Relaxed structures from a DFT study of IrH(PF3)4 adsorbed on Al/Ir-terminated IrAl(110)

They can include metastable forms and reference structures, such as a clean host or a free molecule. Learned potentials proposed many of the starting structures, and made any amorphous part.

A slab (Al56F12HIr57P4), relaxed in rev-vdW-DF2 with the first 56 atoms held:
130
Lattice="14.7277 0 0 -4.9092 12.1497 0 0 0 27.5" pbc="T T F"
Al 3.682 0 6
Al 11.046 0 6
Ir 1.227 0.868 6
Ir 8.591 0.868 6
Al 6.137 1.736 6
Al 13.5 1.736 6
Ir 3.682 2.603 6
Ir 11.046 2.603 6
Al 1.227 3.471 6
Al 8.591 3.471 6
Ir -1.227 4.339 6
Ir 6.137 4.339 6
Al 3.682 5.207 6
Al 11.046 5.207 6
Ir 1.227 6.075 6
Ir 8.591 6.075 6
Al -1.227 6.943 6
Al 6.137 6.943 6
Ir 3.682 7.811 6
Ir 11.046 7.811 6
Al 1.227 8.678 6
Al 8.591 8.678 6
Ir -1.227 9.546 6
Ir 6.137 9.546 6
Al -3.682 10.414 6
Al 3.682 10.414 6
Ir 1.227 11.282 6
Ir 8.591 11.282 6
Al 0 0 8.126
Al 7.364 0 8.126
Ir 4.909 0.868 8.126
Ir 12.273 0.868 8.126
Al 2.455 1.736 8.126
Al 9.819 1.736 8.126
Ir 0 2.603 8.126
Ir 7.364 2.603 8.126
Al 4.909 3.471 8.126
Al 12.273 3.471 8.126
Ir 2.455 4.339 8.126
Ir 9.819 4.339 8.126
Al 0 5.207 8.126
Al 7.364 5.207 8.126
Ir -2.455 6.075 8.126
Ir 4.909 6.075 8.126
Al 2.455 6.943 8.126
Al 9.819 6.943 8.126
Ir 0 7.811 8.126
Ir 7.364 7.811 8.126
Al -2.455 8.678 8.126
Al 4.909 8.678 8.126
Ir 2.455 9.546 8.126
Ir 9.819 9.546 8.126
Al 0 10.414 8.126
Al 7.364 10.414 8.126
Ir -2.455 11.282 8.126
Ir 4.909 11.282 8.126
Ir 1.227 0.868 10.195
Ir 8.591 0.868 10.196
Ir 3.683 2.602 10.197
Ir 11.046 2.603 10.196
Ir -1.228 4.339 10.196
Ir 6.136 4.339 10.196
Ir 1.227 6.075 10.195
Ir 8.591 6.075 10.196
Ir 3.682 7.811 10.196
Ir 11.046 7.81 10.196
Ir -1.227 9.546 10.196
Ir 6.137 9.546 10.196
Ir 1.226 11.284 10.198
Ir 8.592 11.282 10.196
Al 3.684 0.001 10.273
Al 11.046 0 10.268
Al 6.135 1.735 10.273
Al 13.5 1.735 10.268
Al 1.226 3.471 10.267
Al 8.591 3.472 10.267
Al 3.682 5.208 10.267
Al 11.045 5.207 10.268
Al -1.228 6.942 10.268
Al 6.137 6.943 10.268
Al 1.228 8.678 10.268
Al 8.591 8.678 10.268
Al -3.682 10.414 10.267
Al 3.683 10.414 10.267
Ir 4.908 0.869 12.292
Ir 12.274 0.868 12.274
Ir -0.003 2.603 12.271
Ir 7.366 2.604 12.272
Ir 2.454 4.34 12.269
Ir 9.817 4.339 12.273
Ir -2.455 6.074 12.274
Ir 4.91 6.077 12.272
Ir -0.001 7.809 12.272
Ir 7.364 7.811 12.274
Ir 2.456 9.546 12.271
Ir 9.819 9.546 12.273
Ir -2.455 11.28 12.273
Ir 4.911 11.282 12.272
Al 14.726 -0.001 12.509
Al 2.449 1.734 12.492
Al 9.821 1.735 12.505
Al 4.912 3.475 12.495
Al 12.271 3.471 12.508
Al -0.001 5.205 12.506
Al 7.365 5.209 12.508
Al 2.455 6.943 12.506
Al 9.818 6.942 12.507
Al -2.456 8.675 12.505
Al 4.911 8.679 12.507
Al 0.003 10.411 12.499
Al 7.365 10.414 12.507
Al 2.456 12.147 12.501
H 4.749 1.053 15.213
F 7.77 0.377 15.709
F -0.181 10.121 15.668
F 2.03 2.569 15.804
F 3.869 4.057 15.849
F 7.433 2.711 15.891
F -2.384 10.944 15.91
P 6.93 1.389 16.587
P 3.37 2.769 16.614
P -0.97 11.146 16.579
Ir 4.752 1.044 16.868
F 7.876 1.427 17.849
F -1.183 10.213 17.834
F 2.764 3.482 17.885
P 4.762 1.022 19.123
F 3.407 0.802 19.884
F 5.26 2.297 19.89
F 0.719 12.095 19.865

A slab (Al56F12HIr57P4), relaxed in rev-vdW-DF2 with the first 56 atoms held:
130
Lattice="14.7277 0 0 -4.9092 12.1497 0 0 0 27.5" pbc="T T F"
Al 3.682 0 6
Al 11.046 0 6
Ir 1.227 0.868 6
Ir 8.591 0.868 6
Al 6.137 1.736 6
Al 13.5 1.736 6
Ir 3.682 2.603 6
Ir 11.046 2.603 6
Al 1.227 3.471 6
Al 8.591 3.471 6
Ir -1.227 4.339 6
Ir 6.137 4.339 6
Al 3.682 5.207 6
Al 11.046 5.207 6
Ir 1.227 6.075 6
Ir 8.591 6.075 6
Al -1.227 6.943 6
Al 6.137 6.943 6
Ir 3.682 7.811 6
Ir 11.046 7.811 6
Al 1.227 8.678 6
Al 8.591 8.678 6
Ir -1.227 9.546 6
Ir 6.137 9.546 6
Al -3.682 10.414 6
Al 3.682 10.414 6
Ir 1.227 11.282 6
Ir 8.591 11.282 6
Al 0 0 8.126
Al 7.364 0 8.126
Ir 4.909 0.868 8.126
Ir 12.273 0.868 8.126
Al 2.455 1.736 8.126
Al 9.819 1.736 8.126
Ir 0 2.603 8.126
Ir 7.364 2.603 8.126
Al 4.909 3.471 8.126
Al 12.273 3.471 8.126
Ir 2.455 4.339 8.126
Ir 9.819 4.339 8.126
Al 0 5.207 8.126
Al 7.364 5.207 8.126
Ir -2.455 6.075 8.126
Ir 4.909 6.075 8.126
Al 2.455 6.943 8.126
Al 9.819 6.943 8.126
Ir 0 7.811 8.126
Ir 7.364 7.811 8.126
Al -2.455 8.678 8.126
Al 4.909 8.678 8.126
Ir 2.455 9.546 8.126
Ir 9.819 9.546 8.126
Al 0 10.414 8.126
Al 7.364 10.414 8.126
Ir -2.455 11.282 8.126
Ir 4.909 11.282 8.126
Ir 1.228 0.868 10.196
Ir 8.591 0.868 10.196
Ir 3.683 2.603 10.196
Ir 11.046 2.604 10.196
Ir -1.228 4.341 10.198
Ir 6.137 4.339 10.196
Ir 1.227 6.075 10.196
Ir 8.591 6.075 10.195
Ir 3.682 7.81 10.196
Ir 11.047 7.809 10.197
Ir -1.227 9.546 10.196
Ir 6.136 9.546 10.196
Ir 1.227 11.282 10.196
Ir 8.591 11.282 10.195
Al 3.683 0.001 10.268
Al 11.045 -0.001 10.268
Al 6.137 1.736 10.268
Al 13.501 1.735 10.268
Al 1.228 3.471 10.268
Al 8.591 3.471 10.267
Al 3.682 5.207 10.268
Al 11.047 5.208 10.273
Al -1.229 6.942 10.273
Al 6.136 6.942 10.268
Al 1.227 8.679 10.267
Al 8.589 8.678 10.267
Al -3.682 10.415 10.267
Al 3.682 10.414 10.268
Ir 4.91 0.869 12.274
Ir 12.273 0.866 12.272
Ir 0.001 2.603 12.272
Ir 7.365 2.603 12.273
Ir 2.456 4.339 12.272
Ir 9.818 4.337 12.273
Ir -2.455 6.076 12.292
Ir 4.91 6.075 12.274
Ir 0.002 7.811 12.273
Ir 7.361 7.81 12.272
Ir 2.454 9.546 12.273
Ir 9.818 9.547 12.269
Ir -2.453 11.284 12.272
Ir 4.909 11.281 12.274
Al 0 0 12.506
Al 7.364 0 12.507
Al 2.456 1.737 12.507
Al 9.818 1.733 12.505
Al 4.911 3.471 12.507
Al 12.276 3.469 12.501
Al 0.002 5.205 12.501
Al 7.362 5.206 12.509
Al 2.457 6.943 12.505
Al 9.813 6.941 12.493
Al -2.452 8.683 12.493
Al 4.907 8.678 12.508
Al 0.001 10.416 12.509
Al 7.363 10.413 12.506
H 12.122 6.296 15.215
F 11.934 3.214 15.689
F 0.366 5.456 15.693
F 9.485 7.97 15.828
F -3.312 9.338 15.83
F 9.781 4.17 15.9
F 0.172 7.804 15.901
P 11.197 4.29 16.583
P -0.408 6.507 16.585
P 10.848 8.093 16.615
Ir 12.125 6.29 16.869
F 10.915 3.381 17.842
F 0.542 6.475 17.845
F 10.306 8.855 17.887
P 12.137 6.271 19.124
F -1.794 5.142 19.868
F 10.772 6.141 19.887
F -2.01 7.513 19.888

A slab (Al56F12HIr57P4), relaxed in rev-vdW-DF2 with the first 56 atoms held:
130
Lattice="14.7277 0 0 -4.9092 12.1497 0 0 0 27.5" pbc="T T F"
Al 3.682 0 6
Al 11.046 0 6
Ir 1.227 0.868 6
Ir 8.591 0.868 6
Al 6.137 1.736 6
Al 13.5 1.736 6
Ir 3.682 2.603 6
Ir 11.046 2.603 6
Al 1.227 3.471 6
Al 8.591 3.471 6
Ir -1.227 4.339 6
Ir 6.137 4.339 6
Al 3.682 5.207 6
Al 11.046 5.207 6
Ir 1.227 6.075 6
Ir 8.591 6.075 6
Al -1.227 6.943 6
Al 6.137 6.943 6
Ir 3.682 7.811 6
Ir 11.046 7.811 6
Al 1.227 8.678 6
Al 8.591 8.678 6
Ir -1.227 9.546 6
Ir 6.137 9.546 6
Al -3.682 10.414 6
Al 3.682 10.414 6
Ir 1.227 11.282 6
Ir 8.591 11.282 6
Al 0 0 8.126
Al 7.364 0 8.126
Ir 4.909 0.868 8.126
Ir 12.273 0.868 8.126
Al 2.455 1.736 8.126
Al 9.819 1.736 8.126
Ir 0 2.603 8.126
Ir 7.364 2.603 8.126
Al 4.909 3.471 8.126
Al 12.273 3.471 8.126
Ir 2.455 4.339 8.126
Ir 9.819 4.339 8.126
Al 0 5.207 8.126
Al 7.364 5.207 8.126
Ir -2.455 6.075 8.126
Ir 4.909 6.075 8.126
Al 2.455 6.943 8.126
Al 9.819 6.943 8.126
Ir 0 7.811 8.126
Ir 7.364 7.811 8.126
Al -2.455 8.678 8.126
Al 4.909 8.678 8.126
Ir 2.455 9.546 8.126
Ir 9.819 9.546 8.126
Al 0 10.414 8.126
Al 7.364 10.414 8.126
Ir -2.455 11.282 8.126
Ir 4.909 11.282 8.126
Ir 1.228 0.868 10.196
Ir 8.59 0.869 10.197
Ir 3.683 2.604 10.196
Ir 11.046 2.604 10.195
Ir -1.228 4.339 10.196
Ir 6.138 4.337 10.198
Ir 1.227 6.075 10.196
Ir 8.591 6.075 10.196
Ir 3.682 7.81 10.196
Ir 11.046 7.811 10.196
Ir -1.227 9.546 10.196
Ir 6.137 9.546 10.195
Ir 1.227 11.282 10.196
Ir 8.592 11.282 10.196
Al 3.682 0 10.267
Al 11.047 0 10.267
Al 6.138 1.737 10.273
Al 13.501 1.736 10.268
Al 1.227 3.471 10.268
Al 8.589 3.47 10.273
Al 3.681 5.207 10.268
Al 11.046 5.207 10.267
Al -1.227 6.943 10.268
Al 6.136 6.943 10.268
Al 1.227 8.678 10.268
Al 8.592 8.679 10.268
Al -3.681 10.414 10.268
Al 3.682 10.413 10.267
Ir 4.907 0.868 12.273
Ir 12.276 0.869 12.272
Ir 0 2.604 12.274
Ir 7.365 2.602 12.292
Ir 2.453 4.339 12.272
Ir 9.819 4.341 12.273
Ir -2.455 6.075 12.273
Ir 4.909 6.075 12.272
Ir 0 7.81 12.274
Ir 7.364 7.812 12.272
Ir 2.453 9.544 12.272
Ir 9.819 9.547 12.274
Ir -2.454 11.282 12.273
Ir 4.91 11.282 12.269
Al 0.002 0.001 12.508
Al 2.452 1.736 12.505
Al 9.824 1.737 12.494
Al 4.908 3.474 12.5
Al 12.275 3.472 12.509
Al -0.001 5.207 12.507
Al 7.362 5.209 12.501
Al 2.454 6.941 12.507
Al 9.819 6.946 12.505
Al -2.454 8.678 12.507
Al 4.909 8.678 12.506
Al -0.001 10.412 12.509
Al 7.365 10.415 12.506
Al 2.452 12.145 12.493
H 7.516 2.39 15.217
F 4.572 3.312 15.684
F 7.789 5.47 15.702
F 10.105 0.638 15.84
F 3.223 11.482 15.822
F 4.692 0.961 15.909
F 9.913 4.447 15.897
P 8.734 0.556 16.618
P 5.312 2.243 16.585
P 8.498 4.367 16.587
Ir 7.511 2.396 16.872
F 4.36 2.313 17.843
F 8.814 5.263 17.848
F 4.333 11.921 17.89
P 7.497 2.416 19.126
F 6.893 1.185 19.891
F 8.864 2.522 19.891
F 6.721 3.56 19.869

A slab (Al56F12HIr57P4), relaxed in rev-vdW-DF2 with the first 56 atoms held:
130
Lattice="14.7277 0 0 -4.9092 12.1497 0 0 0 27.5" pbc="T T F"
Al 3.682 0 6
Al 11.046 0 6
Ir 1.227 0.868 6
Ir 8.591 0.868 6
Al 6.137 1.736 6
Al 13.5 1.736 6
Ir 3.682 2.603 6
Ir 11.046 2.603 6
Al 1.227 3.471 6
Al 8.591 3.471 6
Ir -1.227 4.339 6
Ir 6.137 4.339 6
Al 3.682 5.207 6
Al 11.046 5.207 6
Ir 1.227 6.075 6
Ir 8.591 6.075 6
Al -1.227 6.943 6
Al 6.137 6.943 6
Ir 3.682 7.811 6
Ir 11.046 7.811 6
Al 1.227 8.678 6
Al 8.591 8.678 6
Ir -1.227 9.546 6
Ir 6.137 9.546 6
Al -3.682 10.414 6
Al 3.682 10.414 6
Ir 1.227 11.282 6
Ir 8.591 11.282 6
Al 0 0 8.126
Al 7.364 0 8.126
Ir 4.909 0.868 8.126
Ir 12.273 0.868 8.126
Al 2.455 1.736 8.126
Al 9.819 1.736 8.126
Ir 0 2.603 8.126
Ir 7.364 2.603 8.126
Al 4.909 3.471 8.126
Al 12.273 3.471 8.126
Ir 2.455 4.339 8.126
Ir 9.819 4.339 8.126
Al 0 5.207 8.126
Al 7.364 5.207 8.126
Ir -2.455 6.075 8.126
Ir 4.909 6.075 8.126
Al 2.455 6.943 8.126
Al 9.819 6.943 8.126
Ir 0 7.811 8.126
Ir 7.364 7.811 8.126
Al -2.455 8.678 8.126
Al 4.909 8.678 8.126
Ir 2.455 9.546 8.126
Ir 9.819 9.546 8.126
Al 0 10.414 8.126
Al 7.364 10.414 8.126
Ir -2.455 11.282 8.126
Ir 4.909 11.282 8.126
Ir 1.227 0.868 10.196
Ir 8.59 0.868 10.196
Ir 3.682 2.603 10.196
Ir 11.046 2.603 10.195
Ir -1.227 4.339 10.196
Ir 6.137 4.339 10.196
Ir 1.228 6.075 10.196
Ir 8.592 6.075 10.196
Ir 3.682 7.811 10.196
Ir 11.045 7.812 10.198
Ir -1.228 9.546 10.196
Ir 6.137 9.546 10.195
Ir 1.227 11.281 10.196
Ir 8.592 11.281 10.197
Al 3.682 0 10.267
Al 11.044 0 10.267
Al 6.136 1.735 10.268
Al 13.501 1.737 10.267
Al 1.228 3.472 10.268
Al 8.591 3.471 10.268
Al 3.682 5.207 10.268
Al 11.046 5.206 10.268
Al -1.226 6.942 10.268
Al 6.137 6.942 10.268
Al 1.228 8.678 10.268
Al 8.593 8.679 10.273
Al -3.684 10.413 10.273
Al 3.681 10.413 10.268
Ir 4.908 0.867 12.273
Ir 12.273 0.868 12.269
Ir 0.001 2.605 12.272
Ir 7.363 2.602 12.274
Ir 2.455 4.34 12.274
Ir 9.818 4.337 12.272
Ir -2.454 6.074 12.271
Ir 4.91 6.074 12.273
Ir 0.001 7.81 12.272
Ir 7.364 7.808 12.273
Ir 2.455 9.546 12.274
Ir 9.817 9.547 12.292
Ir -2.452 11.282 12.273
Ir 4.906 11.281 12.271
Al 0.002 0.004 12.495
Al 7.362 -0.001 12.508
Al 2.455 1.738 12.508
Al 9.817 1.734 12.506
Al 4.909 3.471 12.507
Al 12.273 3.472 12.506
Al 0.001 5.208 12.507
Al 7.363 5.204 12.505
Al 2.456 6.943 12.507
Al 9.821 6.94 12.499
Al -2.453 8.676 12.502
Al 4.908 8.677 12.509
Al 0.003 10.414 12.505
Al 7.358 10.412 12.492
H 9.624 9.719 15.216
F 9.594 6.636 15.675
F -2.087 9.033 15.709
F 6.91 11.245 15.805
F 13.664 0.576 15.852
F 7.393 7.468 15.909
F -2.416 11.368 15.892
P 8.806 7.665 16.582
P -2.923 10.047 16.588
P 8.251 11.44 16.616
Ir 9.626 9.711 16.87
F 8.585 6.734 17.838
F 12.555 0.005 17.887
F -1.975 10.082 17.85
P 9.635 9.69 19.125
F 10.495 8.608 19.869
F 8.279 9.479 19.886
F 10.142 10.962 19.892
